Relaxed structures: I41/amd Sn(100) on Immm V3B4(110)

3 cells of Sn(100) on 2 of V3B4(110), with [011] along [1-11]; the film is strained by +4.7% and −4.7% in the plane and +0.4% along its normal. The learned potential PET-MAD placed the film on the substrate, for up to three pairs of terminations. DFT then relaxed up to 6 Å on each side of the interface, with the rest of the substrate held and the rest of the film rigid, and the same atoms of each slab alone.

The strained slab of I41/amd Sn(100) alone (Sn24), relaxed in r2SCAN+rVV10:
24
Lattice="-2.1175 6.574 0 -8.4701 0 0 0 0 21.6" pbc="T T F"
Sn -6.287 0.887 6.604
Sn -2.053 0.887 6.603
Sn -8.406 3.078 6.603
Sn -4.17 3.078 6.604
Sn -6.288 5.269 6.603
Sn -2.052 5.269 6.604
Sn -1.037 1.939 9.353
Sn -5.182 2.031 9.353
Sn -7.389 4.13 9.352
Sn -3.065 4.222 9.352
Sn -5.272 6.321 9.353
Sn -9.417 6.413 9.353
Sn -6.406 0.77 12.297
Sn -1.959 0.984 12.294
Sn -4.288 2.962 12.297
Sn -8.312 3.176 12.294
Sn -2.171 5.153 12.297
Sn -6.194 5.367 12.294
Sn -1.041 1.942 15.084
Sn -5.205 2.006 15.089
Sn -7.394 4.134 15.084
Sn -3.087 4.198 15.089
Sn -5.276 6.325 15.084
Sn -9.44 6.389 15.089

The interface (B40Sn24V30), relaxed in r2SCAN+rVV10:
94
Lattice="-2.1175 6.574 0 -8.4701 0 0 0 0 33.6" pbc="T T F"
B -5.478 1.861 6.656
B -1.243 1.861 6.656
V -7.647 2.511 6.74
V -3.412 2.511 6.74
V -9.766 4.068 6.738
V -5.531 4.068 6.738
B -7.595 4.718 6.655
B -3.36 4.718 6.655
B -6.546 0.854 7.546
B -2.311 0.854 7.546
B -8.665 5.721 7.548
B -4.43 5.721 7.548
V -4.445 0 7.739
V -0.21 0 7.739
B -7.554 1.77 8.749
B -3.318 1.77 8.749
B -9.672 4.804 8.749
B -5.437 4.804 8.749
V -5.451 2.48 8.773
V -1.216 2.48 8.773
V -7.569 4.094 8.771
V -3.334 4.094 8.771
V -6.487 0 9.8
V -2.252 0 9.8
B -8.608 0.859 9.798
B -4.373 0.859 9.798
B -6.49 5.715 9.798
B -2.255 5.715 9.798
B -5.399 1.796 10.864
B -1.164 1.796 10.864
V -7.518 2.471 10.865
V -3.283 2.471 10.865
V -9.636 4.103 10.865
V -5.401 4.103 10.865
B -7.517 4.778 10.864
B -3.282 4.778 10.864
V -4.315 0 11.913
V -0.08 0 11.913
B -6.438 0.861 11.915
B -2.203 0.861 11.915
B -8.556 5.713 11.915
B -4.322 5.713 11.915
B -7.473 1.796 12.982
B -3.238 1.796 12.982
V -5.354 2.459 12.985
V -1.118 2.46 12.985
V -7.471 4.116 12.985
V -3.236 4.117 12.984
B -9.59 4.778 12.984
B -5.356 4.778 12.983
B -8.512 0.87 14.04
B -4.279 0.87 14.039
B -6.396 5.704 14.043
B -2.161 5.704 14.042
V -8.497 6.573 14.011
V -4.26 6.572 14.01
V -7.401 2.458 15.059
V -3.166 2.457 15.055
V -9.52 4.118 15.066
V -5.285 4.117 15.064
B -5.288 1.812 15.197
B -1.052 1.814 15.195
B -7.405 4.76 15.206
B -3.17 4.759 15.204
V -8.443 0.005 16.032
V -4.206 0.005 16.033
B -6.339 0.846 16.144
B -2.106 0.848 16.137
B -8.464 5.731 16.141
B -4.229 5.732 16.138
Sn -7.66 2.201 17.909
Sn -3.392 2.249 17.89
Sn -5.548 4.401 17.935
Sn -9.732 4.437 17.961
Sn -1.253 0.003 18.479
Sn -5.448 0.051 18.497
Sn -7.647 2.197 21.008
Sn -3.37 2.253 20.994
Sn -9.742 4.405 21.099
Sn -5.553 4.359 21.077
Sn -5.479 0.039 21.424
Sn -1.296 0.006 21.406
Sn -4.487 1.068 24.154
Sn -8.511 1.282 24.151
Sn -2.37 3.259 24.154
Sn -6.393 3.473 24.151
Sn -8.722 5.45 24.154
Sn -4.276 5.665 24.151
Sn -1.24 0.049 26.941
Sn -5.404 0.113 26.946
Sn -7.593 2.24 26.941
Sn -3.286 2.304 26.946
Sn -5.475 4.431 26.941
Sn -9.639 4.495 26.946
